Relaxed structures: I41/amd Mo2N(001) on P63mc AlN(10-10)

5 cells of Mo2N(001) on 6 of AlN(10-10), with [110] along [1-210]; the film is strained by +3.1% and −0.9% in the plane and −0.9% along its normal. The learned potential PET-MAD placed the film on the substrate, for up to three pairs of terminations. DFT then relaxed up to 6 Å on each side of the interface, with the rest of the substrate held and the rest of the film rigid, and the same atoms of each slab alone.

The interface (84 Al, 60 Mo and 114 N atoms), relaxed in r2SCAN+rVV10:
258
Lattice="-6.2031 0 0 -3.1016 -14.9154 0 0 0 43.2" pbc="T T F"
N -6.205 -11.828 7.015
N -3.103 -11.828 7.015
N -6.205 -6.856 7.015
N -3.103 -6.856 7.015
N -6.205 -1.884 7.015
N -3.103 -1.884 7.015
Al -6.206 -10.077 7.211
Al -3.104 -10.077 7.211
Al -6.206 -5.106 7.211
Al -3.104 -5.106 7.211
Al -6.206 -0.134 7.211
Al -3.104 -0.134 7.211
N -7.757 -14.311 7.844
N -4.655 -14.311 7.844
Al -7.755 -12.411 7.781
Al -4.653 -12.411 7.781
N -7.757 -9.339 7.844
N -4.655 -9.339 7.844
Al -4.653 -7.439 7.781
Al -1.552 -7.439 7.781
N -4.655 -4.367 7.844
N -1.553 -4.367 7.844
Al -4.653 -2.468 7.781
Al -1.552 -2.468 7.781
N -7.755 -11.851 9.654
N -4.654 -11.851 9.654
Al -7.755 -9.966 9.69
Al -4.654 -9.966 9.69
N -4.654 -6.879 9.654
N -1.552 -6.879 9.654
Al -4.654 -4.994 9.69
Al -1.552 -4.994 9.69
N -4.654 -1.907 9.654
N -1.552 -1.907 9.654
Al -4.654 -0.023 9.69
Al -1.552 -0.023 9.69
N -6.205 -14.329 10.54
N -3.103 -14.329 10.54
Al -6.204 -12.426 10.537
Al -3.103 -12.426 10.537
N -6.205 -9.357 10.54
N -3.103 -9.357 10.54
Al -6.204 -7.454 10.537
Al -3.103 -7.454 10.537
N -6.205 -4.386 10.54
N -3.103 -4.386 10.54
Al -6.204 -2.482 10.537
Al -3.103 -2.482 10.537
N -6.203 -11.849 12.335
N -3.102 -11.849 12.335
Al -6.203 -9.952 12.335
Al -3.102 -9.952 12.335
N -6.203 -6.878 12.335
N -3.102 -6.878 12.335
Al -6.203 -4.98 12.335
Al -3.102 -4.98 12.335
N -6.203 -1.906 12.335
N -3.102 -1.906 12.335
Al -6.203 -0.008 12.335
Al -3.102 -0.008 12.335
N -7.754 -14.335 13.23
N -4.652 -14.335 13.23
Al -7.754 -12.438 13.23
Al -4.652 -12.438 13.23
N -7.754 -9.364 13.23
N -4.652 -9.364 13.23
Al -7.754 -7.466 13.23
Al -4.652 -7.466 13.23
N -4.652 -4.392 13.23
N -1.551 -4.392 13.23
Al -4.652 -2.494 13.23
Al -1.551 -2.494 13.23
N -7.754 -11.849 15.021
N -4.652 -11.849 15.021
Al -7.754 -9.952 15.021
Al -4.652 -9.952 15.021
N -4.652 -6.878 15.021
N -1.551 -6.878 15.021
Al -4.652 -4.98 15.021
Al -1.551 -4.98 15.021
N -4.652 -1.906 15.021
N -1.551 -1.906 15.021
Al -4.652 -0.008 15.021
Al -1.551 -0.008 15.021
N -6.203 -14.335 15.916
N -3.102 -14.335 15.916
Al -6.203 -12.438 15.916
Al -3.102 -12.438 15.916
N -6.203 -9.364 15.916
N -3.102 -9.364 15.916
Al -6.203 -7.466 15.916
Al -3.102 -7.466 15.916
N -6.203 -4.392 15.916
N -3.102 -4.392 15.916
Al -6.203 -2.494 15.916
Al -3.102 -2.494 15.916
N -6.203 -11.849 17.707
N -3.102 -11.849 17.707
Al -6.203 -9.952 17.707
Al -3.102 -9.952 17.707
N -6.203 -6.878 17.707
N -3.102 -6.878 17.707
Al -6.203 -4.98 17.707
Al -3.102 -4.98 17.707
N -6.203 -1.906 17.707
N -3.102 -1.906 17.707
Al -6.203 -0.008 17.707
Al -3.102 -0.008 17.707
N -7.754 -14.335 18.602
N -4.652 -14.335 18.602
Al -7.754 -12.438 18.602
Al -4.652 -12.438 18.602
N -7.754 -9.364 18.602
N -4.652 -9.364 18.602
Al -7.754 -7.466 18.602
Al -4.652 -7.466 18.602
N -4.652 -4.392 18.602
N -1.551 -4.392 18.602
Al -4.652 -2.494 18.602
Al -1.551 -2.494 18.602
N -7.758 -11.842 20.365
N -4.653 -11.845 20.372
Al -7.755 -9.942 20.389
Al -4.654 -9.943 20.391
N -4.65 -6.87 20.385
N -1.549 -6.865 20.381
Al -4.654 -4.969 20.421
Al -1.551 -4.966 20.422
N -4.653 -1.906 20.391
N -1.546 -1.905 20.389
Al -4.65 -0.013 20.424
Al -1.552 -0.011 20.424
Al -6.21 -12.454 21.215
Al -3.099 -12.451 21.227
N -6.203 -14.331 21.348
N -3.1 -14.331 21.335
N -6.205 -9.355 21.282
N -3.102 -9.357 21.282
Al -6.206 -7.453 21.27
Al -3.094 -7.456 21.269
N -6.204 -4.388 21.344
N -3.104 -4.388 21.337
Al -6.202 -2.487 21.293
Al -3.098 -2.488 21.278
N -3.094 -11.855 22.989
N -6.228 -11.85 22.965
N -3.089 -1.812 23.033
Al -6.217 -9.97 23.068
Al -3.098 -9.978 23.068
N -6.199 -6.905 23.067
N -3.091 -6.9 23.059
N -6.201 -1.818 23.067
Al -6.197 -14.847 23.234
Al -3.104 -14.845 23.202
Al -6.201 -4.989 23.187
Al -3.115 -4.991 23.176
Al -4.674 -12.325 23.812
Al -7.751 -12.374 23.858
Al -4.636 -7.608 23.885
Al -4.632 -2.44 23.891
Al -1.553 -2.436 23.905
N -7.764 -9.478 23.978
N -4.654 -9.509 23.962
Al -7.75 -7.543 23.981
N -4.657 -4.287 24.007
N -1.563 -4.297 24
N -4.624 -14.22 24.137
N -7.779 -14.277 24.173
N -3.101 -11.493 25.959
N -6.255 -2.603 25.993
Mo -7.761 -9.97 26.087
N -3.149 -5.625 26.111
Mo -1.658 -4.193 26.125
Mo -4.573 -13.124 26.225
Mo -4.686 -9.919 26.16
N -6.233 -8.457 26.197
Mo -4.63 -4.071 26.193
Mo -1.547 -0.988 26.247
Mo -4.731 -0.936 26.177
Mo -7.733 -13.082 26.314
N -6.194 -14.497 26.363
Mo -4.743 -6.917 26.384
Mo -1.562 -7.032 26.511
Mo -6.139 -11.437 27.933
Mo -3.126 -2.578 27.922
Mo -3.108 -14.496 28.035
Mo -3.165 -11.476 28.032
Mo -3.17 -8.6 27.983
Mo -6.144 -2.525 28.04
Mo -6.231 -5.462 28.056
N -7.757 -10.046 28.202
Mo -3.142 -5.481 28.233
N -1.539 -3.993 28.236
N -4.627 -1.071 28.243
N -4.655 -12.966 28.286
Mo -6.131 -8.562 28.255
Mo -6.182 -14.495 28.367
N -4.617 -7.039 28.381
Mo -7.708 -13.005 30.007
Mo -4.649 -10.021 30.034
Mo -1.549 -7.041 30.023
Mo -4.658 -4.012 30.027
Mo -1.582 -1.048 30.022
N -3.099 -14.479 30.137
N -6.199 -11.496 30.082
N -3.098 -8.523 30.112
N -6.207 -5.527 30.149
N -3.104 -2.557 30.079
Mo -4.672 -12.999 30.328
Mo -7.744 -10.007 30.268
Mo -1.537 -4.019 30.299
Mo -4.635 -1.058 30.314
Mo -4.66 -7.036 30.379
Mo -6.193 -14.475 31.926
Mo -3.092 -11.492 31.926
Mo -6.193 -8.509 31.926
Mo -3.092 -5.526 31.926
Mo -6.193 -2.543 31.926
N -7.785 -13.017 32.106
N -4.684 -10.034 32.106
N -1.582 -7.051 32.106
N -4.684 -4.068 32.106
N -1.582 -1.085 32.106
Mo -3.096 -14.512 32.209
Mo -6.198 -11.529 32.209
Mo -3.096 -8.546 32.209
Mo -6.198 -5.562 32.209
Mo -3.096 -2.579 32.209
N -6.241 -14.493 33.981
N -3.14 -11.51 33.981
N -6.241 -8.527 33.981
N -3.14 -5.544 33.981
N -6.241 -2.561 33.981
Mo -4.701 -12.974 34.088
Mo -7.803 -9.991 34.088
Mo -4.701 -7.008 34.088
Mo -1.6 -4.025 34.088
Mo -4.701 -1.042 34.088
Mo -7.734 -12.996 34.215
Mo -4.632 -10.013 34.215
Mo -1.531 -7.03 34.215
Mo -4.632 -4.047 34.215
Mo -1.531 -1.064 34.215
Mo -3.125 -14.471 35.899
Mo -6.227 -11.488 35.899
Mo -3.125 -8.505 35.899
Mo -6.227 -5.522 35.899
Mo -3.125 -2.539 35.899
Mo -6.097 -14.571 35.961
Mo -2.995 -11.588 35.961
Mo -6.097 -8.605 35.961
Mo -2.995 -5.622 35.961
Mo -6.097 -2.639 35.961
N -4.691 -12.945 36.234
N -7.792 -9.962 36.234
N -4.691 -6.978 36.234
N -1.589 -3.995 36.234
N -4.691 -1.012 36.234

The strained slab of I41/amd Mo2N(001) alone (60 Mo and 30 N atoms), relaxed in r2SCAN+rVV10:
90
Lattice="-6.2031 0 0 -3.1016 -14.9154 0 0 0 24" pbc="T T F"
N -6.268 -14.473 6.877
N -3.166 -11.491 6.877
N -6.268 -8.507 6.878
N -3.166 -5.524 6.877
N -6.268 -2.541 6.878
Mo -4.716 -12.984 7.135
Mo -7.819 -10 7.135
Mo -4.716 -7.016 7.135
Mo -1.615 -4.035 7.135
Mo -4.716 -1.051 7.135
Mo -7.824 -12.983 7.238
Mo -4.723 -9.999 7.237
Mo -1.62 -7.016 7.238
Mo -4.723 -4.033 7.238
Mo -1.62 -1.05 7.237
Mo -3.158 -14.47 8.872
Mo -6.259 -11.486 8.872
Mo -3.159 -8.505 8.872
Mo -6.258 -5.52 8.872
Mo -3.157 -2.537 8.872
Mo -6.287 -14.484 9.013
Mo -3.186 -11.5 9.013
Mo -6.286 -8.518 9.014
Mo -3.186 -5.534 9.013
Mo -6.288 -2.55 9.013
N -4.729 -12.988 9.127
N -7.83 -10.004 9.127
N -4.728 -7.021 9.127
N -1.627 -4.038 9.127
N -4.729 -1.055 9.127
Mo -7.83 -12.981 10.9
Mo -4.729 -9.998 10.9
Mo -1.627 -7.015 10.9
Mo -4.728 -4.032 10.901
Mo -1.628 -1.049 10.9
N -3.177 -14.481 10.995
N -6.279 -11.498 10.995
N -3.177 -8.514 10.995
N -6.279 -5.531 10.995
N -3.177 -2.548 10.995
Mo -4.743 -13.011 11.203
Mo -7.844 -10.028 11.203
Mo -4.743 -7.045 11.203
Mo -1.641 -4.062 11.203
Mo -4.742 -1.079 11.203
Mo -6.285 -14.491 12.803
Mo -3.184 -11.507 12.803
Mo -6.285 -8.524 12.803
Mo -3.184 -5.541 12.803
Mo -6.285 -2.558 12.803
N -7.877 -13.033 12.983
N -4.776 -10.049 12.983
N -1.674 -7.066 12.983
N -4.776 -4.083 12.983
N -1.674 -1.1 12.983
Mo -3.188 -14.527 13.085
Mo -6.29 -11.544 13.085
Mo -3.188 -8.561 13.085
Mo -6.29 -5.578 13.085
Mo -3.188 -2.595 13.085
N -6.333 -14.509 14.857
N -3.232 -11.525 14.857
N -6.333 -8.542 14.857
N -3.232 -5.559 14.857
N -6.333 -2.576 14.857
Mo -4.793 -12.989 14.965
Mo -7.895 -10.006 14.965
Mo -4.793 -7.023 14.965
Mo -1.692 -4.04 14.965
Mo -4.793 -1.057 14.965
Mo -7.826 -13.012 15.092
Mo -4.724 -10.029 15.092
Mo -1.623 -7.046 15.092
Mo -4.724 -4.062 15.092
Mo -1.623 -1.079 15.092
Mo -6.189 -14.587 16.837
Mo -3.217 -14.487 16.776
Mo -3.087 -11.603 16.837
Mo -6.319 -11.504 16.776
Mo -6.189 -8.62 16.837
Mo -3.217 -8.52 16.776
Mo -3.087 -5.637 16.837
Mo -6.319 -5.537 16.776
Mo -6.189 -2.654 16.837
Mo -3.217 -2.554 16.776
N -4.783 -12.96 17.111
N -7.884 -9.977 17.111
N -4.783 -6.994 17.111
N -1.681 -4.011 17.111
N -4.783 -1.028 17.111
